Relaxed structures from a DFT study of the reaction SiCl4* → SiCl3* + Cl* on Si-terminated tetragonal MoSi2(112) precovered with 7.3 N per nm²

They can include metastable forms and reference structures, such as a clean host or a free molecule. Learned potentials proposed many of the starting structures, and made any amorphous part.

A slab (Mo24N9Si60), relaxed in rev-vdW-DF2 with the first 48 atoms held:
93
Lattice="12.8556 0 0 -3.222 9.6417 0 0 0 27.5" pbc="T T F"
Si 3.178 3.18 6
Si 9.606 3.18 6
Si -0.039 6.394 6
Si 6.389 6.394 6
Si 3.172 9.608 6
Si 9.6 9.608 6
Si 5.609 2.397 6.673
Si 12.036 2.397 6.673
Si 2.392 5.611 6.673
Si 8.82 5.611 6.673
Si -0.825 8.825 6.673
Si 5.603 8.825 6.673
Mo 1.581 1.583 7.321
Mo 8.009 1.583 7.321
Mo 4.793 4.797 7.321
Mo 11.22 4.797 7.321
Mo 1.576 8.011 7.321
Mo 8.004 8.011 7.321
Si 3.982 0.769 7.968
Si 10.41 0.769 7.968
Si 0.765 3.983 7.968
Si 7.193 3.983 7.968
Si 3.977 7.197 7.968
Si 10.404 7.197 7.968
Si 3.196 3.199 8.641
Si 9.624 3.199 8.641
Si -0.02 6.413 8.641
Si 6.407 6.413 8.641
Si 3.191 9.627 8.641
Si 9.619 9.627 8.641
Mo 5.597 2.385 9.289
Mo 12.024 2.385 9.289
Mo 2.38 5.599 9.289
Mo 8.808 5.599 9.289
Mo -0.836 8.813 9.289
Mo 5.591 8.813 9.289
Si 1.57 1.571 9.937
Si 7.997 1.571 9.937
Si 4.781 4.785 9.937
Si 11.209 4.785 9.937
Si 1.564 7.999 9.937
Si 7.992 7.999 9.937
Si 4 0.787 10.609
Si 10.428 0.787 10.609
Si 0.784 4.001 10.609
Si 7.212 4.001 10.609
Si 3.995 7.215 10.609
Si 10.423 7.215 10.609
Mo 3.172 3.173 11.233
Mo 6.411 6.416 11.246
Mo 9.59 3.215 11.32
Mo -0.006 6.393 11.333
Mo 9.612 9.609 11.254
Mo 3.184 9.617 11.368
Si 5.584 2.381 11.925
Si 12.002 2.418 11.93
Si 2.403 5.579 11.92
Si 8.8 5.667 11.86
Si -0.793 8.79 11.883
Si 5.621 8.829 11.943
Si 1.577 1.578 12.428
Si 4.791 4.821 12.371
Si 8.05 8.084 12.508
Si 8.071 1.648 12.728
Si -1.576 4.861 12.661
Si 1.664 8.043 12.747
Mo 3.952 0.81 13.202
Mo 10.481 0.825 13.237
Mo 0.798 3.911 13.202
Mo 7.092 4.07 13.175
Mo 4.052 7.18 13.183
Mo -2.413 7.252 13.198
Si -3.014 9.485 13.808
Si 9.461 3.658 13.94
Si 6.041 6.098 14.034
Si 0.325 6.243 14.038
Si 6.509 0.148 14.064
Si 2.809 2.796 14.074
Si -0.688 8.846 14.483
Si -0.803 2.482 14.629
Si 5.415 2.924 14.607
Si 6.033 8.709 14.603
N 8.49 4.826 14.724
Si 3.16 5.403 14.698
N 12.126 0.76 14.829
N 10.329 2.489 14.771
Si 8.623 6.544 14.797
N -0.856 7.182 14.815
N 5.429 1.213 14.872
N 1.461 5.322 14.912
N 4.319 8.689 14.877
N 3.879 3.792 15.049
N 6.973 7.184 15.058
